Relaxed structures from a DFT study of an adlayer of CO on Al-terminated γ-TiAl(110)

They can include metastable forms and reference structures, such as a clean host or a free molecule. Learned potentials proposed many of the starting structures, and made any amorphous part.

A slab (Al48COTi36), relaxed in rev-vdW-DF2 with the first 48 atoms held:
86
Lattice="12.1905 0 0 -4.0635 11.2331 0 0 0 25" pbc="T T F"
Al 0 1.404 6
Al 4.064 1.404 6
Al 8.127 1.404 6
Al 0 4.212 6
Al 4.064 4.212 6
Al 8.127 4.212 6
Al 0 7.021 6
Al 4.064 7.021 6
Al 8.127 7.021 6
Al 0 9.829 6
Al 4.064 9.829 6
Al 8.127 9.829 6
Ti 2.032 0 7.404
Ti 6.095 0 7.404
Ti 10.159 0 7.404
Ti 2.032 2.808 7.404
Ti 6.095 2.808 7.404
Ti 10.159 2.808 7.404
Ti -2.032 5.617 7.404
Ti 2.032 5.617 7.404
Ti 6.095 5.617 7.404
Ti -2.032 8.425 7.404
Ti 2.032 8.425 7.404
Ti 6.095 8.425 7.404
Al 0 1.404 8.808
Al 4.064 1.404 8.808
Al 8.127 1.404 8.808
Al 0 4.212 8.808
Al 4.064 4.212 8.808
Al 8.127 4.212 8.808
Al 0 7.021 8.808
Al 4.064 7.021 8.808
Al 8.127 7.021 8.808
Al 0 9.829 8.808
Al 4.064 9.829 8.808
Al 8.127 9.829 8.808
Ti 2.032 0 10.212
Ti 6.095 0 10.212
Ti 10.159 0 10.212
Ti 2.032 2.808 10.212
Ti 6.095 2.808 10.212
Ti 10.159 2.808 10.212
Ti -2.032 5.617 10.212
Ti 2.032 5.617 10.212
Ti 6.095 5.617 10.212
Ti -2.032 8.425 10.212
Ti 2.032 8.425 10.212
Ti 6.095 8.425 10.212
Al 0 1.399 11.632
Al 4.069 1.412 11.625
Al 8.125 1.398 11.633
Al -0.001 4.216 11.634
Al 4.058 4.211 11.626
Al 8.13 4.212 11.633
Al -0.007 7.017 11.642
Al 4.062 7.029 11.647
Al 8.134 7.025 11.644
Al -0.001 9.82 11.629
Al 4.065 9.817 11.643
Al 8.132 9.836 11.623
Ti 2.074 0.013 13.022
Ti 2.024 2.817 13.038
Ti 6.092 2.811 13.038
Ti 10.165 2.801 13.035
Ti 2.008 11.221 13.035
Ti 2.023 5.619 13.07
Ti 6.108 5.626 13.082
Ti 10.145 5.601 13.067
Ti -2.055 8.43 13.064
Ti 2.013 8.415 13.057
Ti 6.121 8.449 13.131
Ti 6.094 11.22 13.052
Al 4.028 4.191 14.345
Al 8.195 9.904 14.33
Al 0.006 1.414 14.352
Al 4.076 1.411 14.361
Al 8.117 1.399 14.357
Al -0.006 4.208 14.357
Al 8.148 4.183 14.355
Al -0.025 7.019 14.369
Al 3.985 7.011 14.43
Al -0.008 9.823 14.355
Al 4.023 9.839 14.36
Al 8.334 6.989 14.544
C 6.129 6.823 14.636
O 6.806 7.577 15.504

A slab (Al48COTi36), relaxed in rev-vdW-DF2 with the first 48 atoms held:
86
Lattice="12.1905 0 0 -4.0635 11.2331 0 0 0 25" pbc="T T F"
Al 0 1.404 6
Al 4.064 1.404 6
Al 8.127 1.404 6
Al 0 4.212 6
Al 4.064 4.212 6
Al 8.127 4.212 6
Al 0 7.021 6
Al 4.064 7.021 6
Al 8.127 7.021 6
Al 0 9.829 6
Al 4.064 9.829 6
Al 8.127 9.829 6
Ti 2.032 0 7.404
Ti 6.095 0 7.404
Ti 10.159 0 7.404
Ti 2.032 2.808 7.404
Ti 6.095 2.808 7.404
Ti 10.159 2.808 7.404
Ti -2.032 5.617 7.404
Ti 2.032 5.617 7.404
Ti 6.095 5.617 7.404
Ti -2.032 8.425 7.404
Ti 2.032 8.425 7.404
Ti 6.095 8.425 7.404
Al 0 1.404 8.808
Al 4.064 1.404 8.808
Al 8.127 1.404 8.808
Al 0 4.212 8.808
Al 4.064 4.212 8.808
Al 8.127 4.212 8.808
Al 0 7.021 8.808
Al 4.064 7.021 8.808
Al 8.127 7.021 8.808
Al 0 9.829 8.808
Al 4.064 9.829 8.808
Al 8.127 9.829 8.808
Ti 2.032 0 10.212
Ti 6.095 0 10.212
Ti 10.159 0 10.212
Ti 2.032 2.808 10.212
Ti 6.095 2.808 10.212
Ti 10.159 2.808 10.212
Ti -2.032 5.617 10.212
Ti 2.032 5.617 10.212
Ti 6.095 5.617 10.212
Ti -2.032 8.425 10.212
Ti 2.032 8.425 10.212
Ti 6.095 8.425 10.212
Al 0.006 1.412 11.64
Al 4.06 1.41 11.639
Al 8.126 1.394 11.628
Al -0.009 4.21 11.633
Al 4.073 4.21 11.633
Al 8.127 4.211 11.629
Al -0.003 7.018 11.633
Al 4.065 7.017 11.635
Al 8.128 7.023 11.629
Al -0.003 9.831 11.637
Al 4.063 9.82 11.634
Al 8.132 9.838 11.634
Ti 2.037 0.024 13.046
Ti 6.124 2.794 13.045
Ti 10.128 2.795 13.046
Ti 6.113 5.62 13.048
Ti 10.141 5.618 13.044
Ti -2.042 8.428 13.038
Ti 6.111 8.421 13.04
Ti 2.034 11.225 13.046
Ti 6.089 11.232 13.045
Ti 2.031 5.607 13.067
Ti 2.026 8.401 13.051
Ti 2.034 2.882 13.191
Al -0.04 1.394 14.355
Al 4.106 1.389 14.358
Al 8.125 1.389 14.363
Al -0.126 4.2 14.367
Al 4.189 4.199 14.368
Al 8.127 4.212 14.364
Al -0.024 7.015 14.355
Al 4.083 7.016 14.354
Al 8.131 7.023 14.363
Al -0.009 9.825 14.364
Al 4.064 9.81 14.361
Al 8.135 9.838 14.365
C 2.033 3.811 14.984
O 2.035 4.21 16.142

A slab (Al48COTi36), relaxed in rev-vdW-DF2 with the first 48 atoms held:
86
Lattice="12.1905 0 0 -4.0635 11.2331 0 0 0 25" pbc="T T F"
Al 0 1.404 6
Al 4.064 1.404 6
Al 8.127 1.404 6
Al 0 4.212 6
Al 4.064 4.212 6
Al 8.127 4.212 6
Al 0 7.021 6
Al 4.064 7.021 6
Al 8.127 7.021 6
Al 0 9.829 6
Al 4.064 9.829 6
Al 8.127 9.829 6
Ti 2.032 0 7.404
Ti 6.095 0 7.404
Ti 10.159 0 7.404
Ti 2.032 2.808 7.404
Ti 6.095 2.808 7.404
Ti 10.159 2.808 7.404
Ti -2.032 5.617 7.404
Ti 2.032 5.617 7.404
Ti 6.095 5.617 7.404
Ti -2.032 8.425 7.404
Ti 2.032 8.425 7.404
Ti 6.095 8.425 7.404
Al 0 1.404 8.808
Al 4.064 1.404 8.808
Al 8.127 1.404 8.808
Al 0 4.212 8.808
Al 4.064 4.212 8.808
Al 8.127 4.212 8.808
Al 0 7.021 8.808
Al 4.064 7.021 8.808
Al 8.127 7.021 8.808
Al 0 9.829 8.808
Al 4.064 9.829 8.808
Al 8.127 9.829 8.808
Ti 2.032 0 10.212
Ti 6.095 0 10.212
Ti 10.159 0 10.212
Ti 2.032 2.808 10.212
Ti 6.095 2.808 10.212
Ti 10.159 2.808 10.212
Ti -2.032 5.617 10.212
Ti 2.032 5.617 10.212
Ti 6.095 5.617 10.212
Ti -2.032 8.425 10.212
Ti 2.032 8.425 10.212
Ti 6.095 8.425 10.212
Al -0.003 1.41 11.639
Al 4.062 1.394 11.628
Al 8.133 1.413 11.64
Al 0.009 4.211 11.633
Al 4.063 4.211 11.629
Al 8.117 4.21 11.633
Al 0.002 7.017 11.635
Al 4.064 7.023 11.629
Al 8.124 7.018 11.634
Al -0.001 9.82 11.634
Al 4.068 9.838 11.634
Al 8.124 9.831 11.637
Ti 6.089 -0.001 13.045
Ti 10.164 0.024 13.046
Ti 2.061 2.794 13.045
Ti 6.065 2.795 13.046
Ti 2.05 5.62 13.048
Ti 6.077 5.618 13.044
Ti 2.048 8.422 13.04
Ti 6.085 8.428 13.038
Ti -2.03 11.226 13.046
Ti 10.158 5.608 13.066
Ti -2.037 8.401 13.052
Ti 10.161 2.882 13.19
Al 0.042 1.39 14.358
Al 4.061 1.39 14.363
Al 8.087 1.395 14.355
Al 0.125 4.2 14.368
Al 4.063 4.212 14.365
Al 8.002 4.201 14.367
Al 0.019 7.016 14.354
Al 4.068 7.024 14.363
Al 8.103 7.015 14.354
Al 0.001 9.811 14.361
Al 4.072 9.838 14.364
Al 8.118 9.825 14.365
C 10.159 3.807 14.985
O 10.16 4.204 16.144

A slab (Al48C4O4Ti36), relaxed in rev-vdW-DF2 with the first 48 atoms held:
92
Lattice="12.1905 0 0 -4.0635 11.2331 0 0 0 25" pbc="T T F"
Al 0 1.404 6
Al 4.064 1.404 6
Al 8.127 1.404 6
Al 0 4.212 6
Al 4.064 4.212 6
Al 8.127 4.212 6
Al 0 7.021 6
Al 4.064 7.021 6
Al 8.127 7.021 6
Al 0 9.829 6
Al 4.064 9.829 6
Al 8.127 9.829 6
Ti 2.032 0 7.404
Ti 6.095 0 7.404
Ti 10.159 0 7.404
Ti 2.032 2.808 7.404
Ti 6.095 2.808 7.404
Ti 10.159 2.808 7.404
Ti -2.032 5.617 7.404
Ti 2.032 5.617 7.404
Ti 6.095 5.617 7.404
Ti -2.032 8.425 7.404
Ti 2.032 8.425 7.404
Ti 6.095 8.425 7.404
Al 0 1.404 8.808
Al 4.064 1.404 8.808
Al 8.127 1.404 8.808
Al 0 4.212 8.808
Al 4.064 4.212 8.808
Al 8.127 4.212 8.808
Al 0 7.021 8.808
Al 4.064 7.021 8.808
Al 8.127 7.021 8.808
Al 0 9.829 8.808
Al 4.064 9.829 8.808
Al 8.127 9.829 8.808
Ti 2.032 0 10.212
Ti 6.095 0 10.212
Ti 10.159 0 10.212
Ti 2.032 2.808 10.212
Ti 6.095 2.808 10.212
Ti 10.159 2.808 10.212
Ti -2.032 5.617 10.212
Ti 2.032 5.617 10.212
Ti 6.095 5.617 10.212
Ti -2.032 8.425 10.212
Ti 2.032 8.425 10.212
Ti 6.095 8.425 10.212
Al 4.088 1.383 11.598
Al 8.114 1.426 11.646
Al -0.009 4.223 11.623
Al 4.059 4.201 11.577
Al 0.018 6.997 11.623
Al 4.062 7.055 11.626
Al 0.025 9.849 11.619
Al 4.044 9.8 11.631
Al 8.109 9.847 11.614
Al -0.006 1.406 11.668
Al 8.121 4.215 11.661
Al 8.11 7.005 11.674
Ti 2.095 2.81 12.84
Ti -2.01 8.457 12.837
Ti 6.042 11.212 13.033
Ti 6.06 2.788 13.085
Ti 10.222 2.841 13.124
Ti 5.943 5.556 13.078
Ti 10.144 5.636 13.068
Ti 1.991 8.432 13.08
Ti 6.169 8.442 13.132
Ti 2.042 11.224 13.085
Ti 1.988 0.001 13.157
Ti 2.092 5.611 13.165
Al 4.092 1.39 14.302
Al -0.05 7.107 14.323
Al 4.006 9.814 14.332
Al 8.06 1.432 14.44
Al 8.092 4.294 14.351
Al 4.045 7.098 14.41
Al 0.027 9.815 14.45
C 10.166 1.242 14.531
C 1.979 4.14 14.525
Al 4.047 4.096 14.454
Al -0.138 4.49 14.456
C 6.183 6.819 14.523
C -2.03 9.73 14.517
Al 8.013 10.123 14.453
Al 0.491 1.605 14.684
Al 8.714 7.105 14.734
O 10.97 2.113 15.199
O 6.98 7.672 15.187
O 1.071 3.361 15.344
O -2.97 8.938 15.285

A slab (Al48C4O4Ti36), relaxed in rev-vdW-DF2 with the first 48 atoms held:
92
Lattice="12.1905 0 0 -4.0635 11.2331 0 0 0 25" pbc="T T F"
Al 0 1.404 6
Al 4.064 1.404 6
Al 8.127 1.404 6
Al 0 4.212 6
Al 4.064 4.212 6
Al 8.127 4.212 6
Al 0 7.021 6
Al 4.064 7.021 6
Al 8.127 7.021 6
Al 0 9.829 6
Al 4.064 9.829 6
Al 8.127 9.829 6
Ti 2.032 0 7.404
Ti 6.095 0 7.404
Ti 10.159 0 7.404
Ti 2.032 2.808 7.404
Ti 6.095 2.808 7.404
Ti 10.159 2.808 7.404
Ti -2.032 5.617 7.404
Ti 2.032 5.617 7.404
Ti 6.095 5.617 7.404
Ti -2.032 8.425 7.404
Ti 2.032 8.425 7.404
Ti 6.095 8.425 7.404
Al 0 1.404 8.808
Al 4.064 1.404 8.808
Al 8.127 1.404 8.808
Al 0 4.212 8.808
Al 4.064 4.212 8.808
Al 8.127 4.212 8.808
Al 0 7.021 8.808
Al 4.064 7.021 8.808
Al 8.127 7.021 8.808
Al 0 9.829 8.808
Al 4.064 9.829 8.808
Al 8.127 9.829 8.808
Ti 2.032 0 10.212
Ti 6.095 0 10.212
Ti 10.159 0 10.212
Ti 2.032 2.808 10.212
Ti 6.095 2.808 10.212
Ti 10.159 2.808 10.212
Ti -2.032 5.617 10.212
Ti 2.032 5.617 10.212
Ti 6.095 5.617 10.212
Ti -2.032 8.425 10.212
Ti 2.032 8.425 10.212
Ti 6.095 8.425 10.212
Al 0 1.405 11.61
Al 4.072 1.406 11.618
Al 8.118 1.413 11.636
Al 0.019 4.226 11.625
Al 4.051 4.186 11.611
Al 8.117 4.213 11.643
Al 0.01 7.02 11.642
Al 4.076 7.048 11.611
Al 8.108 7.007 11.627
Al 0.009 9.821 11.636
Al 4.055 9.826 11.619
Al 8.127 9.829 11.609
Ti 2.003 2.772 13.032
Ti 10.222 2.841 13.033
Ti -2.032 5.617 13.031
Ti -2.095 8.393 13.029
Ti 6.128 8.462 13.038
Ti 6.095 0 13.079
Ti 10.172 0.02 13.071
Ti 6.087 2.785 13.068
Ti 6.006 5.579 13.116
Ti 2.12 5.654 13.117
Ti 2.039 8.448 13.068
Ti -2.046 11.213 13.073
Al 4.107 1.385 14.31
Al 8.123 4.168 14.329
Al 0.003 7.068 14.328
Al 4.02 9.849 14.311
Al 0.181 1.341 14.42
Al 8.061 1.422 14.441
Al 4.086 4.101 14.422
Al 4.041 7.131 14.421
Al 0.066 9.811 14.441
Al 7.955 9.905 14.416
C 2.013 4.279 14.541
Al -0.194 4.425 14.462
Al 8.328 6.814 14.467
C 6.114 6.948 14.542
C 10.137 1.348 14.553
C -2.009 9.881 14.553
O 10.967 2.23 15.226
O 1.173 3.392 15.197
O 6.95 7.833 15.2
O -2.843 8.998 15.224

A slab (Al48C4O4Ti36), relaxed in rev-vdW-DF2 with the first 48 atoms held:
92
Lattice="12.1905 0 0 -4.0635 11.2331 0 0 0 25" pbc="T T F"
Al 0 1.404 6
Al 4.064 1.404 6
Al 8.127 1.404 6
Al 0 4.212 6
Al 4.064 4.212 6
Al 8.127 4.212 6
Al 0 7.021 6
Al 4.064 7.021 6
Al 8.127 7.021 6
Al 0 9.829 6
Al 4.064 9.829 6
Al 8.127 9.829 6
Ti 2.032 0 7.404
Ti 6.095 0 7.404
Ti 10.159 0 7.404
Ti 2.032 2.808 7.404
Ti 6.095 2.808 7.404
Ti 10.159 2.808 7.404
Ti -2.032 5.617 7.404
Ti 2.032 5.617 7.404
Ti 6.095 5.617 7.404
Ti -2.032 8.425 7.404
Ti 2.032 8.425 7.404
Ti 6.095 8.425 7.404
Al 0 1.404 8.808
Al 4.064 1.404 8.808
Al 8.127 1.404 8.808
Al 0 4.212 8.808
Al 4.064 4.212 8.808
Al 8.127 4.212 8.808
Al 0 7.021 8.808
Al 4.064 7.021 8.808
Al 8.127 7.021 8.808
Al 0 9.829 8.808
Al 4.064 9.829 8.808
Al 8.127 9.829 8.808
Ti 2.032 0 10.212
Ti 6.095 0 10.212
Ti 10.159 0 10.212
Ti 2.032 2.808 10.212
Ti 6.095 2.808 10.212
Ti 10.159 2.808 10.212
Ti -2.032 5.617 10.212
Ti 2.032 5.617 10.212
Ti 6.095 5.617 10.212
Ti -2.032 8.425 10.212
Ti 2.032 8.425 10.212
Ti 6.095 8.425 10.212
Al 0.018 1.387 11.614
Al 4.083 1.434 11.632
Al 8.102 1.384 11.618
Al 4.065 4.177 11.626
Al 8.108 4.237 11.623
Al 4.069 7.034 11.576
Al 8.136 7.01 11.623
Al 0.012 9.807 11.646
Al 4.039 9.849 11.599
Al 0.017 4.229 11.674
Al 0.007 7.018 11.661
Al 8.132 9.827 11.668
Ti 10.136 2.777 12.834
Ti 6.034 8.423 12.842
Ti 2.083 0.022 13.033
Ti 6.084 0.009 13.085
Ti 1.958 2.793 13.133
Ti 6.137 2.8 13.081
Ti -2.018 5.597 13.067
Ti 2.186 5.678 13.076
Ti -2.095 8.393 13.123
Ti 2.066 8.446 13.086
Ti 10.204 0 13.157
Ti 6.035 5.621 13.163
Al 4.121 1.419 14.331
Al 8.178 4.126 14.324
Al 4.036 9.843 14.302
Al 8.1 1.417 14.449
Al 4.08 4.135 14.409
Al 0.036 6.937 14.351
Al 0.066 9.801 14.441
Al 0.114 1.112 14.456
C 10.157 1.506 14.515
C 1.94 4.418 14.521
Al 8.266 6.743 14.456
Al 4.08 7.137 14.453
C 6.146 7.09 14.525
C -2.037 9.99 14.531
Al -0.595 4.126 14.737
Al 7.636 9.63 14.685
O 1.144 3.568 15.186
O -2.844 9.119 15.197
O 11.096 2.297 15.288
O 7.055 7.873 15.339

A slab (Al48C6O6Ti36), relaxed in rev-vdW-DF2 with the first 48 atoms held:
96
Lattice="12.1905 0 0 -4.0635 11.2331 0 0 0 25" pbc="T T F"
Al 0 1.404 6
Al 4.064 1.404 6
Al 8.127 1.404 6
Al 0 4.212 6
Al 4.064 4.212 6
Al 8.127 4.212 6
Al 0 7.021 6
Al 4.064 7.021 6
Al 8.127 7.021 6
Al 0 9.829 6
Al 4.064 9.829 6
Al 8.127 9.829 6
Ti 2.032 0 7.404
Ti 6.095 0 7.404
Ti 10.159 0 7.404
Ti 2.032 2.808 7.404
Ti 6.095 2.808 7.404
Ti 10.159 2.808 7.404
Ti -2.032 5.617 7.404
Ti 2.032 5.617 7.404
Ti 6.095 5.617 7.404
Ti -2.032 8.425 7.404
Ti 2.032 8.425 7.404
Ti 6.095 8.425 7.404
Al 0 1.404 8.808
Al 4.064 1.404 8.808
Al 8.127 1.404 8.808
Al 0 4.212 8.808
Al 4.064 4.212 8.808
Al 8.127 4.212 8.808
Al 0 7.021 8.808
Al 4.064 7.021 8.808
Al 8.127 7.021 8.808
Al 0 9.829 8.808
Al 4.064 9.829 8.808
Al 8.127 9.829 8.808
Ti 2.032 0 10.212
Ti 6.095 0 10.212
Ti 10.159 0 10.212
Ti 2.032 2.808 10.212
Ti 6.095 2.808 10.212
Ti 10.159 2.808 10.212
Ti -2.032 5.617 10.212
Ti 2.032 5.617 10.212
Ti 6.095 5.617 10.212
Ti -2.032 8.425 10.212
Ti 2.032 8.425 10.212
Ti 6.095 8.425 10.212
Al -0.012 1.421 11.62
Al 4.072 1.428 11.62
Al 8.124 1.407 11.641
Al 0.001 4.192 11.637
Al 4.038 4.172 11.606
Al 8.13 4.21 11.63
Al 0.024 6.985 11.605
Al 4.048 7.052 11.625
Al 4.057 9.839 11.646
Al 8.115 9.837 11.609
Al 0.032 9.851 11.607
Al 8.138 7.029 11.664
Ti -1.947 8.443 12.856
Ti 2.088 5.614 13.048
Ti 6.021 5.601 12.956
Ti 10.139 5.63 13.045
Ti 1.983 8.41 13.059
Ti 6.16 8.465 13.104
Ti -2.023 11.225 13.093
Ti 1.977 11.222 13.079
Ti 10.093 2.811 13.241
Ti 6.092 11.216 13.244
Ti 2.056 2.771 13.253
Ti 6.11 2.865 13.269
Al 4.139 1.379 14.321
Al 8.05 1.35 14.328
Al -0.022 1.509 14.27
Al 4.013 4.246 14.32
Al -0.008 4.296 14.302
Al 8.137 4.387 14.309
Al -0.002 6.999 14.313
Al 3.933 9.803 14.317
Al 8.107 10.04 14.35
Al 4.026 7.031 14.421
C 6.165 6.843 14.456
C -1.988 9.785 14.53
Al 0.052 9.783 14.469
Al 8.72 7.114 14.721
O 6.982 7.701 15.113
C 2.085 2.132 15.188
C 6.126 3.501 15.204
C 5.962 10.634 15.187
C 10 2.74 15.289
O -2.931 8.936 15.275
O 2.115 1.85 16.357
O 6.13 3.78 16.373
O 5.928 10.387 16.361
O 9.955 2.696 16.475

A slab (Al48C6O6Ti36), relaxed in rev-vdW-DF2 with the first 48 atoms held:
96
Lattice="12.1905 0 0 -4.0635 11.2331 0 0 0 25" pbc="T T F"
Al 0 1.404 6
Al 4.064 1.404 6
Al 8.127 1.404 6
Al 0 4.212 6
Al 4.064 4.212 6
Al 8.127 4.212 6
Al 0 7.021 6
Al 4.064 7.021 6
Al 8.127 7.021 6
Al 0 9.829 6
Al 4.064 9.829 6
Al 8.127 9.829 6
Ti 2.032 0 7.404
Ti 6.095 0 7.404
Ti 10.159 0 7.404
Ti 2.032 2.808 7.404
Ti 6.095 2.808 7.404
Ti 10.159 2.808 7.404
Ti -2.032 5.617 7.404
Ti 2.032 5.617 7.404
Ti 6.095 5.617 7.404
Ti -2.032 8.425 7.404
Ti 2.032 8.425 7.404
Ti 6.095 8.425 7.404
Al 0 1.404 8.808
Al 4.064 1.404 8.808
Al 8.127 1.404 8.808
Al 0 4.212 8.808
Al 4.064 4.212 8.808
Al 8.127 4.212 8.808
Al 0 7.021 8.808
Al 4.064 7.021 8.808
Al 8.127 7.021 8.808
Al 0 9.829 8.808
Al 4.064 9.829 8.808
Al 8.127 9.829 8.808
Ti 2.032 0 10.212
Ti 6.095 0 10.212
Ti 10.159 0 10.212
Ti 2.032 2.808 10.212
Ti 6.095 2.808 10.212
Ti 10.159 2.808 10.212
Ti -2.032 5.617 10.212
Ti 2.032 5.617 10.212
Ti 6.095 5.617 10.212
Ti -2.032 8.425 10.212
Ti 2.032 8.425 10.212
Ti 6.095 8.425 10.212
Al -0.007 1.435 11.633
Al 4.06 1.409 11.599
Al 8.125 1.409 11.621
Al 0.009 4.208 11.645
Al 4.043 4.196 11.619
Al 8.141 4.214 11.643
Al 0.028 6.977 11.619
Al 4.052 7.035 11.641
Al 8.133 7.031 11.648
Al 0.024 9.837 11.603
Al 4.058 9.824 11.65
Al 8.113 9.844 11.607
Ti -1.974 8.449 12.851
Ti 10.182 0.032 13.031
Ti 6.067 5.596 12.988
Ti 1.971 11.192 13.046
Ti 2.016 0.004 13.059
Ti 6.102 2.833 13.119
Ti 10.089 5.637 13.072
Ti 1.988 8.394 13.053
Ti 6.176 8.485 13.102
Ti 2.078 2.774 13.241
Ti 10.059 2.81 13.278
Ti 2.119 5.583 13.312
Al 4.155 1.35 14.302
Al 8.036 1.305 14.293
Al -0.055 1.5 14.304
Al 4.124 4.173 14.349
Al -0.081 4.291 14.296
Al -0.07 7.022 14.299
Al 4.023 9.847 14.319
Al 4.071 7.123 14.4
C 6.14 6.887 14.472
C -2.026 9.809 14.495
Al 0.034 9.795 14.457
Al 8 10.09 14.456
Al 8.29 4.384 14.561
Al 8.718 7.138 14.714
C 6.281 3.809 14.803
C 2.088 2.049 15.139
O 6.995 7.712 15.132
O -2.934 8.956 15.241
C 9.877 2.52 15.297
C 2.021 5.24 15.331
O 6.921 4.237 15.857
O 2.092 1.771 16.312
O 9.816 2.396 16.483
O 1.946 5.101 16.508

A slab (Al48C6O6Ti36), relaxed in rev-vdW-DF2 with the first 48 atoms held:
96
Lattice="12.1905 0 0 -4.0635 11.2331 0 0 0 25" pbc="T T F"
Al 0 1.404 6
Al 4.064 1.404 6
Al 8.127 1.404 6
Al 0 4.212 6
Al 4.064 4.212 6
Al 8.127 4.212 6
Al 0 7.021 6
Al 4.064 7.021 6
Al 8.127 7.021 6
Al 0 9.829 6
Al 4.064 9.829 6
Al 8.127 9.829 6
Ti 2.032 0 7.404
Ti 6.095 0 7.404
Ti 10.159 0 7.404
Ti 2.032 2.808 7.404
Ti 6.095 2.808 7.404
Ti 10.159 2.808 7.404
Ti -2.032 5.617 7.404
Ti 2.032 5.617 7.404
Ti 6.095 5.617 7.404
Ti -2.032 8.425 7.404
Ti 2.032 8.425 7.404
Ti 6.095 8.425 7.404
Al 0 1.404 8.808
Al 4.064 1.404 8.808
Al 8.127 1.404 8.808
Al 0 4.212 8.808
Al 4.064 4.212 8.808
Al 8.127 4.212 8.808
Al 0 7.021 8.808
Al 4.064 7.021 8.808
Al 8.127 7.021 8.808
Al 0 9.829 8.808
Al 4.064 9.829 8.808
Al 8.127 9.829 8.808
Ti 2.032 0 10.212
Ti 6.095 0 10.212
Ti 10.159 0 10.212
Ti 2.032 2.808 10.212
Ti 6.095 2.808 10.212
Ti 10.159 2.808 10.212
Ti -2.032 5.617 10.212
Ti 2.032 5.617 10.212
Ti 6.095 5.617 10.212
Ti -2.032 8.425 10.212
Ti 2.032 8.425 10.212
Ti 6.095 8.425 10.212
Al -0.016 1.422 11.632
Al 4.076 1.427 11.619
Al 8.122 1.411 11.638
Al 0.004 4.209 11.635
Al 4.04 4.176 11.595
Al 8.123 4.219 11.626
Al 0.031 6.985 11.614
Al 4.042 7.043 11.636
Al 0.032 9.85 11.608
Al 8.108 9.834 11.61
Al 8.133 7.021 11.659
Al 4.06 9.825 11.658
Ti -1.962 8.451 12.843
Ti 10.184 0.012 13.036
Ti 6.003 5.598 12.981
Ti 10.133 5.647 13.057
Ti 1.988 8.408 13.058
Ti 6.181 8.444 13.121
Ti -2.057 11.227 13.078
Ti 1.993 11.213 13.065
Ti 2.021 2.759 13.202
Ti 10.08 2.836 13.245
Ti 6.159 2.822 13.278
Ti 2.098 5.582 13.268
Al 8.116 1.289 14.325
Al 4.131 1.371 14.301
Al -0.081 1.484 14.313
Al 4.091 4.16 14.271
Al -0.069 4.29 14.295
Al 8.122 4.43 14.307
Al -0.054 7.033 14.31
Al 4.042 9.826 14.33
Al 4.061 7.107 14.4
C 6.169 6.823 14.5
C -2.044 9.793 14.502
Al 0.028 9.804 14.459
Al 7.996 10.072 14.465
Al 8.745 7.127 14.744
C 2.061 2.021 15.091
O 6.998 7.672 15.15
C 9.866 2.808 15.284
C 6.347 3.134 15.293
C 2.072 5.141 15.265
O -2.942 8.954 15.281
O 2.107 1.74 16.267
O 2.042 4.97 16.444
O 9.774 2.804 16.47
O 6.434 3.277 16.472

A slab (Al48C6O6Ti36), relaxed in rev-vdW-DF2 with the first 48 atoms held:
96
Lattice="12.1905 0 0 -4.0635 11.2331 0 0 0 25" pbc="T T F"
Al 0 1.404 6
Al 4.064 1.404 6
Al 8.127 1.404 6
Al 0 4.212 6
Al 4.064 4.212 6
Al 8.127 4.212 6
Al 0 7.021 6
Al 4.064 7.021 6
Al 8.127 7.021 6
Al 0 9.829 6
Al 4.064 9.829 6
Al 8.127 9.829 6
Ti 2.032 0 7.404
Ti 6.095 0 7.404
Ti 10.159 0 7.404
Ti 2.032 2.808 7.404
Ti 6.095 2.808 7.404
Ti 10.159 2.808 7.404
Ti -2.032 5.617 7.404
Ti 2.032 5.617 7.404
Ti 6.095 5.617 7.404
Ti -2.032 8.425 7.404
Ti 2.032 8.425 7.404
Ti 6.095 8.425 7.404
Al 0 1.404 8.808
Al 4.064 1.404 8.808
Al 8.127 1.404 8.808
Al 0 4.212 8.808
Al 4.064 4.212 8.808
Al 8.127 4.212 8.808
Al 0 7.021 8.808
Al 4.064 7.021 8.808
Al 8.127 7.021 8.808
Al 0 9.829 8.808
Al 4.064 9.829 8.808
Al 8.127 9.829 8.808
Ti 2.032 0 10.212
Ti 6.095 0 10.212
Ti 10.159 0 10.212
Ti 2.032 2.808 10.212
Ti 6.095 2.808 10.212
Ti 10.159 2.808 10.212
Ti -2.032 5.617 10.212
Ti 2.032 5.617 10.212
Ti 6.095 5.617 10.212
Ti -2.032 8.425 10.212
Ti 2.032 8.425 10.212
Ti 6.095 8.425 10.212
Al -0.013 1.395 11.648
Al 4.06 1.42 11.62
Al 8.128 1.409 11.629
Al 0.012 4.209 11.604
Al 4.018 4.152 11.584
Al 8.122 4.218 11.625
Al 0.019 6.966 11.567
Al 4.047 7.059 11.626
Al 4.063 9.824 11.645
Al 8.107 9.822 11.617
Al 0.03 9.891 11.62
Al 8.139 7.021 11.673
Ti -1.917 8.463 12.847
Ti 5.982 5.554 12.943
Ti 2.083 5.603 13.007
Ti 6.16 0.046 13.127
Ti 10.15 2.853 13.087
Ti -2.024 5.66 13.062
Ti 1.976 8.415 13.098
Ti 6.155 8.375 13.146
Ti 6.057 11.201 13.095
Ti 6.109 2.858 13.249
Ti -2.091 11.209 13.172
Ti 1.952 2.803 13.29
Al 4.061 1.387 14.265
Al 4.001 4.205 14.268
Al -0.041 4.304 14.286
Al 8.118 4.457 14.289
Al -0.016 6.969 14.271
Al -0.024 1.429 14.422
Al 8.024 1.614 14.406
Al 4.052 6.925 14.406
Al 4.215 9.633 14.449
Al -0.033 9.821 14.408
Al 8.026 9.974 14.424
C 6.327 6.683 14.461
C 10.133 1.543 14.597
C -2.061 9.697 14.578
C 2.042 9.723 14.597
Al 8.847 7.154 14.813
C 5.984 3.255 15.248
O 7.031 7.537 15.194
O 9.325 0.659 15.293
C 1.985 3.223 15.292
O 2.853 10.603 15.267
O -2.979 8.945 15.443
O 5.914 3.457 16.425
O 1.999 3.393 16.473
